Relaxed structures: Imm2 Cu2SnTe3(010) on I-42m Cu2CdGeTe4(103)

5 cells of Cu2SnTe3(010) on 2 of Cu2CdGeTe4(103), with [001] along [010]; the film is strained by +1.9% and +1.1% in the plane and −1.1% along its normal. The learned potential PET-MAD placed the film on the substrate, for up to three pairs of terminations. DFT then relaxed up to 6 Å on each side of the interface, with the rest of the substrate held and the rest of the film rigid, and the same atoms of each slab alone.

The interface (14 Cd, 48 Cu, 14 Ge, 10 Sn and 86 Te atoms), relaxed in r2SCAN+rVV10:
172
Lattice="6.1527 0 0 0 21.9821 0 0 0 50.4" pbc="T T F"
Te 1.83 9.963 7.564
Te 4.906 20.954 7.564
Te 2.091 5.417 8.053
Te 5.168 16.408 8.053
Cu 3.175 0.486 8.348
Cu 0.099 11.477 8.348
Cd 0.636 7.652 8.734
Cd 3.712 18.643 8.734
Te 1.257 1.73 9.163
Te 4.333 12.721 9.163
Cu 0.455 4.257 9.447
Cu 3.531 15.248 9.447
Ge 3.171 10.418 9.752
Ge 0.094 21.41 9.752
Te 4.505 8.208 10.317
Te 1.428 19.199 10.317
Cu 2.824 6.182 10.38
Cu 5.9 17.173 10.38
Te 4.619 4.325 10.941
Te 1.543 15.316 10.941
Cd 3.081 1.967 11.348
Cd 0.005 12.958 11.348
Te 1.623 10.698 11.881
Te 4.7 21.689 11.881
Cu 6.138 8.744 12.208
Cu 3.062 19.735 12.208
Te 1.45 6.663 12.493
Te 4.526 17.654 12.493
Ge 0 4.559 13.059
Ge 3.076 15.55 13.059
Te 1.45 2.448 13.652
Te 4.527 13.439 13.652
Cu 0 0.354 13.894
Cu 3.076 11.346 13.894
Te 4.702 9.4 14.232
Te 1.626 20.391 14.232
Cd 3.076 7.142 14.73
Cd 0 18.133 14.73
Te 4.702 4.884 15.227
Te 1.626 15.875 15.227
Cu 3.076 2.938 15.565
Cu 0 13.929 15.565
Te 4.527 0.844 15.808
Te 1.45 11.835 15.808
Ge 0 9.725 16.4
Ge 3.076 20.716 16.4
Te 1.45 7.614 16.993
Te 4.527 18.605 16.993
Cu 0 5.521 17.236
Cu 3.076 16.512 17.236
Te 1.626 3.575 17.574
Te 4.702 14.566 17.574
Cd 0 1.317 18.071
Cd 3.076 12.308 18.071
Te 4.702 10.05 18.568
Te 1.626 21.041 18.568
Cu 3.076 8.104 18.906
Cu 0 19.095 18.906
Te 4.527 6.011 19.149
Te 1.45 17.002 19.149
Ge 3.076 3.9 19.742
Ge 0 14.891 19.742
Te 4.527 1.789 20.334
Te 1.45 12.78 20.334
Cu 0 10.687 20.577
Cu 3.076 21.678 20.577
Te 1.626 8.741 20.915
Te 4.702 19.732 20.915
Cd 0 6.483 21.412
Cd 3.076 17.474 21.412
Te 1.626 4.225 21.91
Te 4.702 15.216 21.91
Cu 0 2.279 22.248
Cu 3.076 13.27 22.248
Te 1.45 0.186 22.49
Te 4.527 11.177 22.49
Ge 3.076 9.066 23.083
Ge 0 20.057 23.083
Te 4.527 6.956 23.676
Te 1.45 17.947 23.676
Cu 3.076 4.862 23.918
Cu 0 15.853 23.918
Te 4.702 2.917 24.256
Te 1.626 13.908 24.256
Cd 3.085 0.635 24.782
Cd 6.128 11.677 24.767
Te 1.538 9.375 25.211
Te 4.826 20.44 25.352
Cu 3.129 18.5 25.56
Te 1.348 5.394 25.721
Cu 6.006 7.479 25.684
Te 4.567 16.384 25.823
Ge 0.024 3.25 26.403
Ge 3.107 14.257 26.375
Te 4.432 12.081 26.975
Te 1.653 1.272 27.188
Cu 2.963 10.017 27.204
Cu 0.162 21.15 27.387
Te 4.449 8.021 27.662
Te 1.87 19.224 27.673
Cd 0.277 16.838 27.952
Cd 2.707 5.877 28.12
Cu 0.332 12.562 28.284
Te 4.593 3.694 28.509
Te 1.793 14.552 28.585
Te 1.081 10.233 28.892
Cu 3.203 1.592 29.292
Te 4.971 21.699 29.518
Ge 3.564 19.474 29.727
Te 0.369 5.518 29.815
Ge 5.666 8.293 30.056
Te 4.85 17.285 30.225
Te 1.955 2.175 31.489
Cu 0.437 0.014 31.596
Te 2.358 10.972 31.551
Te 2.639 6.759 31.753
Te 1.865 19.79 31.785
Te 2.038 15.449 31.926
Cu 1.171 4.591 32.034
Cu 0.568 17.578 31.962
Cu 1.134 8.799 32.183
Cu 1.239 13.091 32.354
Sn 3.645 2.28 33.82
Te 5.495 0.045 33.962
Te 5.683 4.424 34.016
Sn 3.666 11.068 34.065
Te 5.559 13.236 34.108
Sn 3.673 15.416 34.133
Sn 3.657 19.831 34.057
Sn 3.93 6.684 34.204
Te 5.684 8.924 34.155
Te 5.493 17.645 34.205
Cu 0.753 0.085 36.176
Te 2.211 2.216 36.268
Cu 0.833 4.387 36.257
Cu 0.889 8.833 36.333
Cu 0.812 13.24 36.268
Cu 0.847 17.653 36.308
Te 2.171 6.604 36.376
Te 2.159 11.054 36.436
Te 2.133 15.438 36.441
Te 2.12 19.878 36.37
Te 5.233 0.048 38.158
Te 5.233 4.445 38.158
Te 5.233 8.841 38.158
Te 5.233 13.238 38.158
Te 5.233 17.634 38.158
Cu 3.887 2.245 38.278
Cu 3.887 6.641 38.278
Cu 3.887 11.038 38.278
Cu 3.887 15.434 38.278
Cu 3.887 19.831 38.278
Te 2.464 2.248 40.447
Te 2.464 6.644 40.447
Te 2.464 11.04 40.447
Te 2.464 15.437 40.447
Te 2.464 19.833 40.447
Sn 0.634 0.049 40.475
Sn 0.634 4.445 40.475
Sn 0.634 8.842 40.475
Sn 0.634 13.238 40.475
Sn 0.634 17.634 40.475
Cu 4.356 2.24 42.121
Cu 4.356 6.636 42.121
Cu 4.356 11.033 42.121
Cu 4.356 15.429 42.121
Cu 4.356 19.826 42.121
Te 5.383 0.044 42.831
Te 5.383 4.441 42.831
Te 5.383 8.837 42.831
Te 5.383 13.234 42.831
Te 5.383 17.63 42.831

The strained slab of Imm2 Cu2SnTe3(010) alone (20 Cu, 10 Sn and 30 Te atoms), relaxed in r2SCAN+rVV10:
60
Lattice="6.1527 0 0 0 21.9821 0 0 0 25.6" pbc="T T F"
Te 2.29 2.256 7.258
Te 2.291 6.652 7.258
Te 2.291 11.049 7.258
Te 2.291 15.445 7.258
Te 2.291 19.842 7.258
Cu 1.282 0.058 7.963
Cu 1.282 4.454 7.962
Cu 1.282 8.851 7.962
Cu 1.282 13.247 7.962
Cu 1.282 17.643 7.962
Te 5.551 0.056 9.628
Sn 3.708 2.254 9.611
Te 5.551 4.452 9.628
Sn 3.708 6.651 9.611
Te 5.551 8.849 9.628
Sn 3.708 11.047 9.61
Te 5.551 13.245 9.628
Sn 3.708 15.444 9.61
Te 5.551 17.642 9.628
Sn 3.708 19.84 9.611
Cu 0.813 0.05 11.794
Cu 0.812 4.446 11.794
Cu 0.813 8.842 11.794
Cu 0.812 13.239 11.794
Cu 0.813 17.635 11.794
Te 2.151 2.248 11.922
Te 2.151 6.644 11.922
Te 2.151 11.041 11.922
Te 2.151 15.437 11.922
Te 2.151 19.833 11.922
Te 5.234 0.041 13.696
Te 5.234 4.437 13.696
Te 5.234 8.834 13.696
Te 5.234 13.23 13.696
Te 5.234 17.626 13.696
Cu 3.887 2.237 13.815
Cu 3.887 6.634 13.815
Cu 3.887 11.03 13.815
Cu 3.887 15.427 13.815
Cu 3.887 19.823 13.815
Sn 0.634 0.041 16.013
Te 2.465 2.24 15.985
Sn 0.634 4.438 16.013
Te 2.465 6.636 15.985
Sn 0.634 8.834 16.013
Te 2.465 11.033 15.985
Sn 0.634 13.23 16.013
Te 2.465 15.429 15.985
Sn 0.634 17.627 16.013
Te 2.465 19.826 15.985
Cu 4.357 2.232 17.659
Cu 4.357 6.629 17.659
Cu 4.357 11.025 17.659
Cu 4.357 15.421 17.659
Cu 4.357 19.818 17.659
Te 5.383 0.037 18.369
Te 5.383 4.433 18.369
Te 5.383 8.829 18.369
Te 5.383 13.226 18.369
Te 5.383 17.622 18.369

The interface (14 Cd, 48 Cu, 14 Ge, 10 Sn and 86 Te atoms), relaxed in r2SCAN+rVV10:
172
Lattice="6.1527 0 0 0 21.9821 0 0 0 50.4" pbc="T T F"
Te 1.356 1.466 7.366
Te 4.433 12.457 7.366
Te 4.635 8.218 8.197
Te 1.558 19.209 8.197
Ge 3.565 10.467 8.553
Ge 0.488 21.458 8.553
Te 4.886 4.279 8.983
Te 1.809 15.27 8.983
Cu 3.491 6.329 9.395
Cu 0.415 17.32 9.395
Cd 3.135 2.147 9.476
Cd 0.059 13.138 9.476
Te 1.53 10.705 10.092
Te 4.607 21.696 10.092
Cu 6.012 8.735 10.319
Cu 2.936 19.726 10.319
Te 1.401 6.702 10.691
Te 4.477 17.693 10.691
Ge 0.008 4.538 11.229
Ge 3.085 15.529 11.229
Te 1.484 2.442 11.799
Te 4.561 13.434 11.799
Cu 6.142 0.377 12.055
Cu 3.065 11.368 12.055
Te 4.679 9.409 12.412
Te 1.602 20.4 12.412
Cd 3.076 7.142 12.903
Cd 0 18.133 12.903
Te 4.702 4.884 13.401
Te 1.626 15.875 13.401
Cu 3.076 2.938 13.738
Cu 0 13.929 13.738
Te 4.527 0.844 13.981
Te 1.45 11.835 13.981
Ge 0 9.725 14.574
Ge 3.076 20.716 14.574
Te 1.45 7.614 15.167
Te 4.527 18.605 15.167
Cu 0 5.521 15.409
Cu 3.076 16.512 15.409
Te 1.626 3.575 15.747
Te 4.702 14.566 15.747
Cd 0 1.317 16.244
Cd 3.076 12.308 16.244
Te 4.702 10.05 16.742
Te 1.626 21.041 16.742
Cu 3.076 8.104 17.08
Cu 0 19.095 17.08
Te 4.527 6.011 17.322
Te 1.45 17.002 17.322
Ge 3.076 3.9 17.915
Ge 0 14.891 17.915
Te 4.527 1.789 18.508
Te 1.45 12.78 18.508
Cu 0 10.687 18.751
Cu 3.076 21.678 18.751
Te 1.626 8.741 19.088
Te 4.702 19.732 19.088
Cd 0 6.483 19.586
Cd 3.076 17.474 19.586
Te 1.626 4.225 20.083
Te 4.702 15.216 20.083
Cu 0 2.279 20.421
Cu 3.076 13.27 20.421
Te 1.45 0.186 20.664
Te 4.527 11.177 20.664
Ge 3.076 9.066 21.257
Ge 0 20.057 21.257
Te 4.527 6.956 21.849
Te 1.45 17.947 21.849
Cu 3.076 4.862 22.092
Cu 0 15.853 22.092
Te 4.702 2.917 22.43
Te 1.626 13.908 22.43
Cd 3.076 0.658 22.927
Cd 0 11.649 22.927
Te 1.626 9.391 23.425
Te 4.702 20.383 23.425
Cu 0 7.445 23.763
Cu 3.076 18.437 23.763
Te 1.45 5.352 24.005
Te 4.527 16.343 24.005
Ge 0 3.242 24.598
Ge 3.076 14.233 24.598
Te 4.561 12.125 25.15
Te 1.44 1.147 25.231
Cu 3.134 10.035 25.371
Cu 6.062 21.08 25.508
Te 1.516 19.083 25.742
Te 4.828 8.139 25.784
Cd 3.246 5.842 26.126
Cd 6.086 16.817 26.328
Te 1.58 14.504 26.736
Te 4.646 3.52 26.764
Cu 0.048 12.487 27.051
Cu 2.843 1.674 27.337
Te 1.692 10.553 27.389
Te 4.32 21.541 27.375
Ge 0.34 8.374 27.823
Ge 2.862 19.403 27.967
Cu 0.341 4.211 28.288
Cu 3.541 14.694 28.3
Te 1.743 6.26 28.471
Te 4.254 17.151 28.482
Te 5.249 13.2 29.289
Te 1.487 2.34 29.446
Cd 3.69 10.916 29.418
Cd 5.714 0.362 29.71
Te 1.175 19.941 30.006
Te 5.334 8.716 30.073
Cu 3.479 7.036 30.151
Cu 5.462 18.363 30.293
Te 3.442 5.147 31.845
Te 3.75 0.811 31.879
Cu 2.195 2.886 31.868
Te 3.318 14.195 31.966
Te 2.643 9.826 32.09
Cu 2.429 20.637 32.128
Te 3.812 18.496 32.191
Cu 2.194 7.308 32.37
Cu 2.052 12.204 32.675
Cu 2.499 16.431 32.666
Te 0.807 3.028 34.091
Sn 4.749 9.665 34.074
Sn 4.977 5.168 34.203
Te 0.943 20.683 34.245
Sn 5.167 0.82 34.271
Te 0.536 7.409 34.281
Sn 4.782 14.236 34.312
Te 0.335 11.984 34.422
Te 0.691 16.274 34.364
Sn 5.217 18.56 34.54
Cu 2.04 3.086 36.387
Cu 2.045 7.451 36.414
Cu 2.029 11.844 36.431
Te 3.483 0.928 36.52
Te 3.414 5.26 36.532
Te 3.371 9.66 36.526
Cu 2.102 16.277 36.515
Cu 2.138 20.728 36.516
Te 3.394 18.489 36.635
Te 3.334 14.054 36.662
Te 0.328 3.089 38.346
Te 0.328 7.485 38.346
Te 0.328 11.882 38.346
Te 0.328 16.278 38.346
Te 0.328 20.674 38.346
Cu 5.135 0.889 38.465
Cu 5.135 5.285 38.465
Cu 5.135 9.682 38.465
Cu 5.135 14.078 38.465
Cu 5.135 18.474 38.465
Te 3.712 0.891 40.634
Te 3.712 5.288 40.634
Te 3.712 9.684 40.634
Te 3.712 14.081 40.634
Te 3.712 18.477 40.634
Sn 1.882 3.089 40.663
Sn 1.882 7.485 40.663
Sn 1.882 11.882 40.663
Sn 1.882 16.278 40.663
Sn 1.882 20.675 40.663
Cu 5.604 0.884 42.309
Cu 5.604 5.28 42.309
Cu 5.604 9.677 42.309
Cu 5.604 14.073 42.309
Cu 5.604 18.47 42.309
Te 0.478 3.085 43.018
Te 0.478 7.481 43.018
Te 0.478 11.877 43.018
Te 0.478 16.274 43.018
Te 0.478 20.67 43.018
